Relaxed surfaces of KPdVO4 (C2/m)

Miller indices refer to the conventional cell with roughly a = 8.8 Å, b = 9.5 Å, c = 6.7 Å, beta = 127.1°. A slab's termination, or an adsorbate's site, needn't be the most stable one. Unless it was free, the lattice is the bulk crystal's, which may come from another functional.

A (001) slab (4 K, 16 O, 4 Pd and 4 V atoms), relaxed in r2SCAN+rVV10:
28
Lattice="6.4809 0 0 -0.4974 6.4618 0 0 0 26.172" pbc="T T F"
K 5.825 0.771 8.373
O 5.449 3.557 9.023
O 3.413 5.487 9.13
Pd 3.504 3.549 9.507
O 3.618 1.602 9.774
O 1.576 3.557 9.928
V 3.389 0.059 10.422
V -0.015 3.334 10.42
O 6.247 1.75 10.992
O 1.319 6.279 10.989
Pd 5.875 6.279 11.399
O 5.995 4.338 11.77
O 3.921 6.253 11.805
K 4.593 2.281 13.036
K 1.925 4.758 13.136
O 2.597 0.786 14.367
O 0.523 2.701 14.402
Pd 0.642 0.76 14.773
O 5.198 0.76 15.183
O 0.271 5.288 15.18
V 3.626 0.518 15.751
V 0.052 3.705 15.752
O 4.942 3.481 16.244
O 2.9 5.437 16.398
Pd 3.013 3.49 16.665
O 3.105 1.552 17.042
O 1.069 3.482 17.149
K 0.692 6.268 17.799

A (001) slab (4 K, 16 O, 4 Pd and 4 V atoms), relaxed in r2SCAN+rVV10 with the first 11 atoms held:
28
Lattice="6.4809 0 0 -0.4974 6.4618 0 0 0 24.8765" pbc="T T F"
V 3.356 0.161 10.433
V -0.097 3.358 10.433
O 6.2 1.77 10.972
O 1.289 6.318 10.972
Pd 5.837 6.303 11.356
O 5.954 4.361 11.79
O 3.892 6.271 11.79
K 4.605 2.272 13.086
K 1.912 4.766 13.086
O 2.626 0.767 14.382
O 0.564 2.677 14.382
K 5.244 1.249 8.126
K 0.843 5.325 8.126
O 5.421 3.697 8.984
O 3.27 5.689 8.984
Pd 3.439 3.713 9.475
O 3.524 1.762 9.895
O 1.486 3.649 9.895
Pd 0.682 0.736 14.77
O 5.23 0.714 15.08
O 0.311 5.27 15.08
V 3.687 0.428 15.743
V 0.144 3.709 15.743
O 5.041 3.412 16.22
O 3.015 5.288 16.22
Pd 3.142 3.393 16.634
O 3.272 1.487 17.018
O 1.231 3.376 17.018
